Relaxed structures from a DFT study of an O vacancy holding one H in amorphous In-Ga-Zn oxide (In:Ga:Zn = 10:1:1)

They can include metastable forms and reference structures, such as a clean host or a free molecule. Learned potentials proposed many of the starting structures, and made any amorphous part.

A periodic cell (Ga6HIn60O104Zn6, charge +1), relaxed in r2SCAN:
177
Lattice="13.3438 0 0 0 13.3438 0 0 0 13.3438" pbc="T T T"
O 6.027 0.908 0.213
O 3.331 1.582 0.244
In 8.361 6.892 0.184
In 11.924 1.423 0.298
O 0.404 2.522 0.338
O 4.169 5.904 0.31
Ga 11.143 9.261 0.44
O 9.285 8.918 0.459
O 6.497 9.15 0.511
In 3.402 3.814 0.617
O 6.914 5.398 0.564
O 1.207 10.672 0.736
O 8.073 12.075 0.663
O 11.443 11.084 0.84
O 4.086 11.837 0.8
In 6.686 2.997 1.129
O 12.904 5.086 1.053
Ga 1.771 8.947 1.225
O 10.777 2.891 1.258
In 11.19 6.001 1.739
O 11.713 8.076 1.692
O 3.548 9.014 1.653
In 5.214 10.305 1.669
In 9.927 12.437 1.684
In 4.716 0.249 1.816
Zn 0.26 3.521 1.941
In 5.33 5.851 2.039
In 13.236 11.73 2.004
O 11.983 0.137 2.123
O 5.051 3.77 2.184
O 9.089 6.808 2.242
O 2.156 4.141 2.307
O 6.271 1.367 2.84
In 9.215 8.809 2.778
O 1.322 8.139 2.868
O 9.333 10.855 2.945
O 5.84 11.964 2.921
O 9.164 0.539 2.981
In 9.745 2.558 3.003
O 7.901 3.584 2.986
O 3.231 0.945 3.123
In 1.644 5.983 3.288
O 3.756 6.458 3.346
O 10.495 4.723 3.361
O 12.516 10.399 3.441
O 6.623 6.267 3.591
O 5.441 9.125 3.638
O 0.22 2.726 3.692
O 12.925 6.123 3.688
In 12.687 8.298 3.7
In 3.29 8.707 3.743
O 0.731 12.676 3.799
In 8.548 5.446 3.874
In 7.43 13.198 3.853
In 2.492 2.799 3.974
In 12.469 0.812 4.136
In 6.229 2.909 4.273
O 10.686 8.477 4.332
O 3.216 10.76 4.285
Zn 10.537 10.779 4.404
In 12.211 4.226 4.501
Ga 6.45 7.856 4.501
O 8.051 8.689 4.642
In 2.754 12.873 4.561
O 10.997 2.337 4.7
In 5.348 10.994 4.746
O 4.34 3.543 4.883
O 1.945 4.877 5.162
O 11.465 12.35 5.162
In 13.287 11.218 5.276
In 3.962 5.762 5.393
O 7.1 1.267 5.524
O 2.873 7.621 5.463
O 7.157 11.911 5.518
O 2.506 1.585 5.736
O 0.195 9.121 5.652
O 7.421 3.978 5.792
O 8.934 6.308 5.782
Ga 9.514 8.225 5.785
O 4.386 12.551 5.908
O 5.723 7.091 6.018
O 12.949 1.143 6.181
O 9.698 10.254 6.168
O 1.477 12.298 6.345
O 12.359 4.705 6.479
O 5.511 10.043 6.613
Zn 0.879 5.376 6.74
In 8.282 2.294 6.94
In 3.85 2.852 6.884
In 11.321 2.02 6.964
In 6.964 5.622 6.977
In 1.988 8.625 6.966
H 1.687 11.652 7.038
In 5.996 13.341 7.032
In 7.808 10.584 7.124
In 10.627 12.044 7.135
O 9.769 0.621 7.196
O 4.607 4.841 7.199
O 10.585 7.722 7.223
In 1.23 0.932 7.313
In 10.486 5.581 7.297
In 12.309 8.753 7.381
O 12.505 10.974 7.418
In 3.81 11.01 7.513
O 10.026 3.488 7.592
O 0.467 7.235 7.629
O 5.514 1.946 7.678
In 5.498 8.399 7.852
O 7.615 8.713 8.055
O 3.475 7.776 8.333
O 7.046 12.075 8.405
O 2.583 2.054 8.459
O 1.922 5.047 8.486
O 8.554 5.622 8.485
O 4.429 12.68 8.589
O 9.65 11.06 8.744
O 6.072 6.571 8.756
O 12.312 1.853 8.936
O 7.826 2.564 8.944
In 3.986 5.842 9.003
O 1.166 12.952 9.048
O 11.591 5.559 9.109
O 4.691 9.958 9.279
In 0.139 11.069 9.333
In 0.291 6.102 9.485
O 12.427 9.142 9.493
In 5.796 2.771 9.599
Ga 8.396 4.159 9.636
In 7.878 7.339 9.653
In 11.569 3.554 9.84
In 3.09 0.325 9.862
Zn 8.569 12.128 9.884
In 2.16 3.465 10.073
O 4.144 4.063 10.062
In 3.022 8.992 10.101
In 10.471 9.658 10.162
In 5.66 11.77 10.209
O 12.021 12.24 10.256
O 0.218 4.104 10.402
In 13.158 0.687 10.451
O 1.699 7.362 10.533
O 9.678 7.801 10.532
O 6.846 4.336 10.593
O 4.817 1.303 10.658
O 9.801 4.371 10.774
O 1.389 10.219 10.822
O 1.706 1.557 11.002
Zn 10.772 6.284 10.976
O 7.335 13.011 10.985
O 4.46 6.822 11.068
O 6.69 10.165 11.209
O 3.742 12.195 11.214
O 12.638 6.452 11.483
In 0.131 8.458 11.543
O 9.573 11.027 11.496
O 7.171 7.143 11.731
O 11.663 2.869 11.924
In 5.755 5.332 12.031
In 5.588 8.571 11.995
O 3.616 9.2 12.133
O 11.796 9.531 12.088
In 11.419 11.911 12.208
O 2.122 4.585 12.339
In 2.724 6.657 12.338
Ga 4.788 1.617 12.414
O 13.197 0.016 12.539
In 13.313 4.438 12.48
In 2.805 11.101 12.656
In 8.001 0.419 12.78
O 5.181 3.407 12.776
In 9.868 3.664 12.821
In 8.014 10.398 12.823
Zn 1.567 1.208 12.932
O 10.259 0.17 13.071
O 8.22 2.483 13.157
O 10.108 5.744 13.167
O 1.251 7.83 13.249

A periodic cell (Ga6HIn60O104Zn6, charge +1), relaxed in HSE06:
177
Lattice="13.3438 0 0 0 13.3438 0 0 0 13.3438" pbc="T T T"
O 6.015 0.937 0.228
O 3.315 1.626 0.229
In 8.369 6.906 0.177
In 11.909 1.436 0.301
O 4.176 5.921 0.328
O 0.379 2.524 0.351
O 9.284 8.921 0.443
Ga 11.143 9.274 0.429
O 6.494 9.18 0.508
In 3.41 3.838 0.623
O 6.918 5.436 0.562
O 8.085 12.088 0.653
O 1.249 10.704 0.751
O 11.456 11.097 0.819
O 4.144 11.843 0.809
In 6.684 2.993 1.139
O 12.882 5.084 1.058
Ga 1.786 8.963 1.229
O 10.733 2.865 1.264
In 11.186 6.006 1.73
O 11.679 8.087 1.701
O 3.559 9.041 1.665
In 5.236 10.309 1.699
In 9.928 12.444 1.683
In 4.746 0.245 1.834
Zn 0.284 3.535 1.945
In 5.333 5.851 2.045
In 13.236 11.733 2.007
O 11.989 0.135 2.127
O 5.069 3.781 2.178
O 9.104 6.812 2.231
O 2.175 4.143 2.325
In 9.267 8.796 2.767
O 6.275 1.375 2.865
O 1.341 8.133 2.862
O 9.385 10.832 2.912
O 5.858 11.968 2.947
O 9.15 0.521 2.996
In 9.744 2.538 3.017
O 7.913 3.579 3.01
O 3.246 0.921 3.118
In 1.661 5.981 3.308
O 10.505 4.732 3.354
O 3.767 6.459 3.361
O 12.568 10.384 3.427
O 6.644 6.278 3.564
O 0.234 2.74 3.702
O 12.95 6.127 3.687
In 12.707 8.291 3.695
In 3.303 8.713 3.742
O 5.451 9.133 3.653
In 8.562 5.456 3.845
O 0.727 12.682 3.802
In 7.423 13.212 3.887
In 2.509 2.779 3.958
In 12.489 0.817 4.143
O 3.243 10.77 4.249
In 6.235 2.914 4.29
O 10.715 8.507 4.341
Zn 10.52 10.771 4.421
In 12.206 4.225 4.494
Ga 6.467 7.852 4.488
In 2.76 12.851 4.545
O 8.081 8.657 4.605
O 11.019 2.322 4.677
In 5.348 10.996 4.764
O 4.338 3.526 4.872
O 1.959 4.906 5.172
O 11.472 12.323 5.176
In 13.279 11.199 5.267
In 3.958 5.771 5.401
O 2.912 7.654 5.471
O 7.142 11.914 5.535
O 7.09 1.267 5.552
O 2.515 1.57 5.711
O 0.197 9.113 5.659
O 7.372 3.968 5.821
O 8.933 6.292 5.765
Ga 9.525 8.214 5.768
O 4.37 12.532 5.932
O 5.747 7.081 6.005
O 12.949 1.16 6.2
O 9.656 10.246 6.181
O 1.473 12.264 6.319
O 12.35 4.752 6.445
O 5.51 10.033 6.622
Zn 0.867 5.388 6.736
In 8.274 2.302 6.94
In 3.845 2.847 6.864
In 11.305 1.98 6.99
In 7.004 5.642 6.959
In 1.996 8.623 6.969
H 1.692 11.621 7.006
In 5.975 13.333 7.046
In 7.787 10.583 7.147
In 10.618 12.012 7.14
O 9.769 0.589 7.199
O 4.548 4.835 7.189
O 10.605 7.694 7.186
In 1.257 0.885 7.269
In 10.495 5.561 7.292
In 12.311 8.736 7.382
O 12.496 10.953 7.415
O 10.007 3.476 7.483
In 3.818 10.987 7.536
O 5.468 1.921 7.696
O 0.48 7.253 7.655
In 5.487 8.381 7.844
O 7.586 8.719 8.072
O 3.48 7.76 8.344
O 2.565 2.031 8.419
O 7.028 12.073 8.413
O 1.89 5.044 8.486
O 8.561 5.621 8.486
O 4.418 12.656 8.611
O 6.075 6.554 8.73
O 9.646 11.055 8.756
O 7.795 2.592 8.926
O 12.225 1.848 8.992
In 3.987 5.83 8.999
O 1.163 12.937 9.023
O 11.6 5.519 9.104
O 4.69 9.938 9.287
In 0.135 11.044 9.316
In 0.294 6.097 9.495
O 12.401 9.136 9.481
In 5.767 2.774 9.593
Ga 8.365 4.17 9.647
In 7.87 7.34 9.643
In 3.089 0.317 9.862
In 11.577 3.558 9.906
Zn 8.558 12.127 9.89
In 2.131 3.44 9.994
O 4.098 4.046 10.029
In 3.024 8.975 10.106
In 10.475 9.663 10.175
In 5.649 11.758 10.221
O 12.037 12.204 10.258
In 13.158 0.651 10.414
O 0.231 4.102 10.43
O 1.711 7.343 10.547
O 9.674 7.806 10.493
O 6.805 4.343 10.583
O 4.796 1.323 10.671
O 9.777 4.359 10.773
O 1.384 10.18 10.767
Zn 10.771 6.292 10.941
O 1.692 1.549 10.957
O 7.327 13.008 11.002
O 4.471 6.816 11.09
O 6.683 10.182 11.229
O 3.731 12.197 11.222
O 12.636 6.46 11.464
In 0.142 8.456 11.532
O 9.582 11.023 11.507
O 7.179 7.165 11.724
O 11.65 2.943 11.976
In 5.597 8.583 12.004
In 5.771 5.351 12.051
O 3.636 9.22 12.122
O 11.809 9.513 12.086
In 11.409 11.936 12.205
In 2.729 6.651 12.349
Ga 4.778 1.65 12.425
O 2.106 4.615 12.409
O 13.151 0.06 12.499
In 13.317 4.452 12.499
In 2.864 11.102 12.692
In 7.986 0.428 12.785
O 5.186 3.433 12.784
In 9.848 3.678 12.841
In 8.015 10.412 12.828
Zn 1.553 1.269 12.893
O 10.251 0.179 13.076
O 8.205 2.491 13.162
O 10.092 5.744 13.174
O 1.277 7.866 13.236

A periodic cell (Ga6HIn60O104Zn6, charge +1), relaxed in r2SCAN:
177
Lattice="13.3438 0 0 0 13.3438 0 0 0 13.3438" pbc="T T T"
O 6.018 0.911 0.241
O 3.316 1.594 0.172
In 8.337 6.944 0.193
In 11.894 1.46 0.299
O 0.38 2.545 0.331
O 4.203 5.912 0.293
Ga 11.152 9.287 0.443
O 9.293 8.958 0.453
O 6.519 9.143 0.469
In 3.394 3.808 0.577
O 6.945 5.392 0.572
O 8.083 12.054 0.664
O 1.231 10.698 0.768
O 11.472 11.103 0.848
O 4.106 11.833 0.781
O 12.88 5.108 1.092
In 6.666 2.952 1.171
Ga 1.788 8.971 1.238
O 10.719 2.887 1.287
In 5.253 10.3 1.636
In 11.166 6.043 1.738
O 11.72 8.112 1.707
O 3.574 9.022 1.663
In 9.937 12.448 1.697
In 4.725 0.238 1.832
Zn 0.258 3.526 1.942
In 5.346 5.8 2.03
In 13.253 11.755 2.043
O 11.984 0.159 2.133
O 5 3.738 2.139
O 9.078 6.845 2.245
O 2.144 4.188 2.275
In 9.259 8.843 2.777
O 6.266 1.338 2.902
O 1.349 8.121 2.863
O 5.853 11.907 2.925
O 9.133 0.513 3.015
O 3.183 1.048 2.994
In 9.731 2.527 3.045
O 7.884 3.564 3.037
O 9.403 10.877 2.99
In 1.631 5.981 3.313
O 3.779 6.412 3.343
O 10.491 4.742 3.352
O 12.601 10.423 3.508
O 6.631 6.261 3.576
O 0.227 2.743 3.697
In 12.728 8.321 3.726
In 3.365 8.559 3.713
O 5.449 9.133 3.651
O 12.938 6.144 3.774
O 0.768 12.732 3.811
In 2.53 2.885 3.936
In 8.555 5.45 3.855
In 7.413 13.137 3.91
O 3.063 10.711 4.144
In 12.489 0.827 4.169
O 10.714 8.433 4.317
In 6.288 2.834 4.39
Zn 10.665 10.784 4.413
In 12.204 4.236 4.476
Ga 6.493 7.85 4.477
In 2.764 13.1 4.548
O 8.074 8.714 4.633
O 11.018 2.35 4.72
In 5.364 10.975 4.792
O 4.393 3.558 4.892
H 2.768 10.636 5.062
O 11.56 12.37 5.15
O 1.962 4.82 5.163
In 3.97 5.747 5.407
O 2.767 7.536 5.422
In 0.093 11.278 5.364
O 4.601 12.81 5.472
O 7.187 1.185 5.587
O 7.178 11.751 5.588
O 2.503 1.653 5.69
O 0.205 9.13 5.68
O 8.913 6.303 5.764
Ga 9.531 8.211 5.754
O 7.427 3.934 5.885
O 5.705 7.13 5.982
O 9.887 10.241 6.189
O 12.97 1.047 6.261
O 1.85 12.141 6.313
O 4.61 9.962 6.439
O 12.329 4.492 6.516
Zn 0.842 5.245 6.748
In 3.835 2.875 6.892
In 8.342 2.246 7.013
In 11.451 2.187 6.989
In 6.921 5.641 6.98
In 1.891 8.439 7.013
In 5.902 13.305 7.022
In 10.787 12.177 7.139
In 1.352 0.723 7.234
O 9.899 0.708 7.203
O 4.642 4.857 7.217
O 10.551 7.705 7.223
In 8.076 10.692 7.211
In 10.44 5.577 7.324
In 12.251 8.792 7.35
O 12.565 11.027 7.419
O 0.315 7.121 7.576
O 5.49 1.933 7.665
O 10.008 3.512 7.691
In 5.393 8.547 7.748
In 3.262 11.048 7.653
O 7.503 8.85 7.947
O 3.432 7.742 8.337
O 2.555 2.021 8.407
O 6.987 12.081 8.415
O 4.282 12.677 8.425
O 1.892 5.042 8.461
O 8.503 5.678 8.48
O 6.036 6.73 8.7
O 9.674 11.175 8.716
O 12.225 1.871 9.021
O 7.819 2.557 9
In 4.023 5.85 9.033
O 11.536 5.564 9.131
O 1.203 12.919 9.056
O 4.596 9.996 9.244
In 0.246 11.008 9.307
In 0.24 6.102 9.482
O 12.436 9.134 9.459
In 5.771 2.777 9.576
Ga 8.355 4.2 9.625
In 7.824 7.448 9.593
In 3.111 0.363 9.856
In 11.497 3.572 9.913
Zn 8.571 12.17 9.92
In 2.088 3.455 9.987
O 4.077 4.018 10.011
In 2.983 8.969 10.106
In 5.632 11.723 10.14
In 10.526 9.724 10.157
O 12.076 12.146 10.242
In 13.163 0.642 10.394
O 0.179 4.129 10.415
O 9.643 7.884 10.447
O 6.749 4.428 10.479
O 1.662 7.345 10.539
O 4.867 1.264 10.642
O 9.717 4.43 10.81
Zn 10.708 6.34 10.947
O 1.383 10.207 10.926
O 1.689 1.565 10.963
O 7.303 12.961 11.032
O 4.448 6.802 11.056
O 6.716 10.114 11.13
O 3.749 12.171 11.152
O 12.579 6.477 11.494
O 9.592 11.072 11.472
In 0.122 8.447 11.58
O 7.177 7.141 11.715
O 11.608 2.977 11.995
In 5.592 8.556 11.962
In 5.781 5.336 12.051
O 3.632 9.19 12.129
O 11.788 9.54 12.084
In 11.454 11.936 12.214
In 2.726 6.656 12.346
Ga 4.803 1.615 12.398
O 2.09 4.615 12.369
O 13.157 0.067 12.501
In 13.283 4.487 12.499
In 2.809 11.098 12.631
O 5.201 3.402 12.743
In 7.999 0.416 12.799
In 8.018 10.413 12.769
Zn 1.539 1.252 12.894
In 9.807 3.723 12.87
O 10.251 0.176 13.075
O 8.187 2.487 13.166
O 10.085 5.798 13.182
O 1.268 7.841 13.269

A periodic cell (Ga6HIn60O104Zn6, charge +1), relaxed in HSE06:
177
Lattice="13.3438 0 0 0 13.3438 0 0 0 13.3438" pbc="T T T"
O 3.295 1.649 0.162
In 8.351 6.951 0.179
O 5.998 0.935 0.253
In 11.882 1.464 0.301
O 0.351 2.548 0.338
O 4.21 5.934 0.312
O 9.288 8.957 0.435
Ga 11.147 9.297 0.433
O 6.506 9.182 0.466
In 3.405 3.838 0.591
O 6.945 5.437 0.567
O 8.09 12.067 0.653
O 1.262 10.722 0.78
O 11.482 11.112 0.826
O 4.133 11.842 0.786
O 12.858 5.106 1.087
In 6.663 2.945 1.181
Ga 1.799 8.986 1.248
O 10.681 2.857 1.282
In 11.163 6.047 1.721
O 11.694 8.118 1.709
O 3.579 9.049 1.686
In 5.258 10.31 1.655
In 9.934 12.452 1.693
In 4.745 0.233 1.851
Zn 0.284 3.542 1.938
In 5.353 5.809 2.036
In 13.251 11.752 2.05
O 11.99 0.149 2.136
O 5.022 3.757 2.134
O 9.093 6.852 2.231
O 2.162 4.192 2.298
In 9.296 8.831 2.771
O 6.271 1.346 2.92
O 1.364 8.116 2.862
O 5.858 11.912 2.942
O 9.119 0.495 3.026
O 3.205 1.036 3.003
In 9.728 2.506 3.047
O 9.459 10.851 2.955
O 7.898 3.56 3.06
O 10.503 4.75 3.334
In 1.649 5.98 3.334
O 3.792 6.417 3.363
O 12.639 10.411 3.504
O 6.655 6.277 3.551
O 0.231 2.757 3.696
In 12.744 8.312 3.725
In 3.375 8.559 3.721
O 5.455 9.138 3.671
In 8.571 5.46 3.823
O 12.965 6.144 3.774
O 0.772 12.731 3.813
In 2.535 2.878 3.938
In 7.403 13.152 3.94
In 12.507 0.826 4.17
O 3.08 10.703 4.164
O 10.738 8.455 4.319
In 6.292 2.84 4.402
Zn 10.678 10.772 4.415
In 12.197 4.233 4.463
Ga 6.505 7.848 4.474
In 2.768 13.095 4.547
O 8.1 8.687 4.611
O 11.029 2.334 4.693
In 5.368 10.976 4.806
O 4.394 3.546 4.889
H 2.77 10.641 5.074
O 1.977 4.835 5.169
O 11.585 12.356 5.163
In 3.965 5.752 5.42
O 2.796 7.559 5.441
In 0.099 11.262 5.367
O 4.596 12.8 5.483
O 7.169 1.185 5.612
O 7.177 11.747 5.59
O 2.508 1.645 5.677
O 8.921 6.281 5.743
Ga 9.546 8.193 5.735
O 0.198 9.12 5.686
O 7.383 3.917 5.918
O 5.726 7.115 5.977
O 9.857 10.248 6.191
O 12.986 1.093 6.256
O 1.849 12.131 6.3
O 12.312 4.547 6.478
O 4.649 9.973 6.465
Zn 0.822 5.261 6.737
In 3.838 2.866 6.876
In 11.424 2.139 6.996
In 8.331 2.244 7.016
In 6.937 5.641 6.969
In 1.9 8.445 7.024
In 5.877 13.298 7.039
In 10.768 12.134 7.129
In 1.356 0.699 7.212
O 9.89 0.672 7.198
O 4.605 4.85 7.213
O 10.575 7.68 7.187
In 8.056 10.687 7.221
In 10.451 5.554 7.31
In 12.259 8.776 7.357
O 12.557 11.013 7.42
O 9.997 3.493 7.602
O 0.334 7.143 7.608
O 5.452 1.908 7.69
In 3.262 11.02 7.654
In 5.384 8.531 7.756
O 7.479 8.858 7.968
O 2.547 1.996 8.373
O 3.438 7.722 8.352
O 6.964 12.075 8.417
O 4.26 12.648 8.435
O 1.858 5.032 8.452
O 8.506 5.669 8.476
O 6.044 6.712 8.685
O 9.657 11.161 8.721
O 12.184 1.871 9.043
O 7.792 2.579 8.984
In 4.034 5.841 9.037
O 1.19 12.911 9.04
O 11.55 5.525 9.118
O 4.595 9.971 9.259
In 0.232 10.998 9.303
O 12.413 9.143 9.45
In 0.252 6.094 9.491
In 5.749 2.777 9.579
Ga 8.331 4.207 9.635
In 7.823 7.443 9.577
In 3.107 0.349 9.852
In 2.065 3.426 9.907
In 11.515 3.573 9.95
Zn 8.56 12.166 9.925
O 4.04 4.008 9.982
In 2.982 8.957 10.112
In 5.621 11.701 10.141
In 10.524 9.726 10.168
O 12.079 12.131 10.25
In 13.155 0.623 10.37
O 0.2 4.125 10.44
O 9.644 7.882 10.403
O 6.725 4.423 10.486
O 1.67 7.335 10.554
O 4.833 1.29 10.657
O 9.71 4.411 10.799
O 1.677 1.558 10.921
Zn 10.716 6.341 10.899
O 1.382 10.186 10.893
O 7.296 12.969 11.037
O 4.457 6.795 11.076
O 6.71 10.135 11.152
O 3.745 12.17 11.154
O 12.581 6.482 11.47
O 9.596 11.065 11.479
In 0.132 8.446 11.577
O 7.185 7.166 11.704
O 11.601 3.013 12.018
In 5.601 8.569 11.967
In 5.792 5.355 12.067
O 3.649 9.202 12.122
O 11.793 9.517 12.08
In 11.44 11.958 12.211
Ga 4.786 1.65 12.41
O 2.074 4.655 12.45
In 2.732 6.659 12.36
O 13.117 0.102 12.467
In 13.288 4.496 12.511
In 2.846 11.095 12.646
In 7.979 0.423 12.8
O 5.204 3.43 12.754
In 8.016 10.424 12.776
Zn 1.526 1.313 12.857
In 9.797 3.72 12.873
O 10.242 0.18 13.084
O 8.175 2.49 13.176
O 10.069 5.782 13.187
O 1.291 7.876 13.261

A periodic cell (Ga6HIn60O104Zn6, charge +1), relaxed in r2SCAN:
177
Lattice="13.3438 0 0 0 13.3438 0 0 0 13.3438" pbc="T T T"
O 6.029 0.93 0.239
O 3.311 1.605 0.198
In 8.339 6.941 0.212
In 11.903 1.459 0.293
O 0.392 2.54 0.339
O 4.163 5.92 0.325
Ga 11.14 9.287 0.439
O 9.28 8.972 0.464
O 6.504 9.163 0.474
In 3.389 3.824 0.574
O 6.917 5.413 0.601
O 8.089 12.075 0.647
O 1.213 10.695 0.749
O 11.456 11.107 0.844
O 4.136 11.835 0.751
O 12.916 5.102 1.102
In 6.669 2.984 1.177
Ga 1.751 8.959 1.202
O 10.743 2.895 1.285
O 3.553 8.98 1.557
In 11.193 6.043 1.746
O 11.743 8.105 1.678
In 5.211 10.296 1.651
In 9.936 12.461 1.683
In 4.77 0.217 1.824
Zn 0.268 3.505 1.957
In 13.239 11.75 2.031
O 11.985 0.165 2.124
In 5.293 5.832 2.065
O 5.001 3.754 2.165
O 2.168 4.147 2.303
O 9.067 6.865 2.254
In 9.206 8.873 2.777
O 6.287 1.354 2.907
O 1.327 8.136 2.854
O 5.923 11.948 2.897
O 9.165 0.53 3.018
In 9.742 2.548 3.037
O 7.891 3.577 3.035
O 9.374 10.908 2.997
O 3.26 0.936 3.065
O 10.493 4.747 3.348
In 1.623 5.97 3.255
O 3.725 6.504 3.381
O 12.571 10.416 3.492
O 6.6 6.238 3.609
In 3.284 8.731 3.648
O 5.469 9.102 3.595
O 0.268 2.744 3.722
O 12.924 6.139 3.724
In 12.698 8.315 3.709
In 8.551 5.463 3.839
O 0.748 12.707 3.791
In 2.587 2.788 3.913
In 7.46 13.139 3.904
O 3.292 10.828 3.991
In 12.5 0.821 4.168
O 10.685 8.427 4.287
In 6.262 2.865 4.369
Zn 10.662 10.795 4.398
In 12.213 4.237 4.475
Ga 6.476 7.844 4.488
In 2.776 12.869 4.505
O 8.059 8.712 4.65
O 11.034 2.358 4.706
In 5.349 10.975 4.7
O 4.363 3.596 4.889
O 1.966 5.04 5.203
O 11.568 12.371 5.151
In 0.09 11.24 5.349
In 3.96 5.861 5.434
O 7.14 1.165 5.587
O 3.091 7.906 5.562
O 7.14 11.729 5.566
O 2.573 1.609 5.68
Ga 9.528 8.189 5.736
O 0.172 9.091 5.658
O 8.918 6.284 5.757
O 4.447 12.523 5.842
O 7.412 3.912 5.886
O 5.762 7.139 6.038
H 4.096 8.997 5.989
O 12.976 1.087 6.248
O 9.885 10.241 6.173
O 1.764 12.157 6.331
O 4.694 9.742 6.365
O 12.328 4.535 6.507
Zn 0.825 5.311 6.765
In 3.833 2.906 6.889
In 8.324 2.247 7.003
In 11.431 2.172 6.983
In 6.927 5.618 6.988
In 1.854 8.546 7.085
In 10.779 12.169 7.128
In 5.94 13.335 7.063
O 9.873 0.699 7.169
In 1.364 0.754 7.205
O 4.631 4.893 7.213
O 10.538 7.7 7.215
In 8.08 10.678 7.191
In 10.449 5.568 7.315
In 12.231 8.79 7.351
O 12.548 11.007 7.407
In 3.395 11.218 7.428
O 0.33 7.151 7.595
O 5.499 1.97 7.663
O 10.001 3.505 7.664
In 5.465 8.509 7.913
O 7.541 8.853 8.023
O 2.552 2.043 8.404
O 3.464 7.755 8.365
O 7.005 12.059 8.404
O 1.897 5.059 8.48
O 8.518 5.65 8.483
O 4.338 12.729 8.521
O 9.675 11.169 8.707
O 6.071 6.672 8.764
O 12.197 1.866 9.018
O 7.825 2.539 9.002
In 4.007 5.851 9.049
O 1.19 12.942 9.043
O 11.547 5.566 9.125
O 4.575 10.076 9.135
In 0.232 11.032 9.281
In 0.251 6.111 9.497
O 12.426 9.141 9.46
In 5.775 2.773 9.592
Ga 8.368 4.176 9.636
In 7.869 7.396 9.632
In 3.085 0.372 9.877
In 11.511 3.578 9.913
Zn 8.559 12.161 9.908
In 2.095 3.462 9.994
O 4.088 4.021 10.017
In 2.959 9.057 10.047
In 10.518 9.73 10.154
In 5.61 11.753 10.151
O 12.059 12.158 10.231
In 13.154 0.648 10.388
O 0.183 4.129 10.417
O 6.782 4.391 10.527
O 1.673 7.382 10.521
O 9.671 7.876 10.472
O 4.846 1.281 10.664
O 9.733 4.432 10.813
O 1.36 10.239 10.903
O 1.676 1.579 10.971
Zn 10.73 6.331 10.956
O 7.297 12.979 11.015
O 4.476 6.781 11.085
O 6.668 10.129 11.135
O 3.722 12.181 11.171
O 12.594 6.478 11.495
O 9.569 11.071 11.465
In 0.114 8.468 11.55
O 7.191 7.148 11.736
O 11.623 2.978 11.997
In 5.58 8.55 11.984
In 5.789 5.337 12.067
O 3.619 9.199 12.061
O 11.779 9.553 12.081
In 11.444 11.935 12.204
In 2.727 6.682 12.327
Ga 4.794 1.627 12.417
O 2.098 4.626 12.353
O 13.159 0.062 12.496
In 13.297 4.482 12.504
In 2.805 11.094 12.64
In 8 0.435 12.783
O 5.196 3.414 12.765
In 7.992 10.424 12.768
Zn 1.543 1.241 12.898
In 9.823 3.724 12.873
O 10.255 0.188 13.059
O 8.195 2.503 13.178
O 10.092 5.796 13.201
O 1.234 7.829 13.244
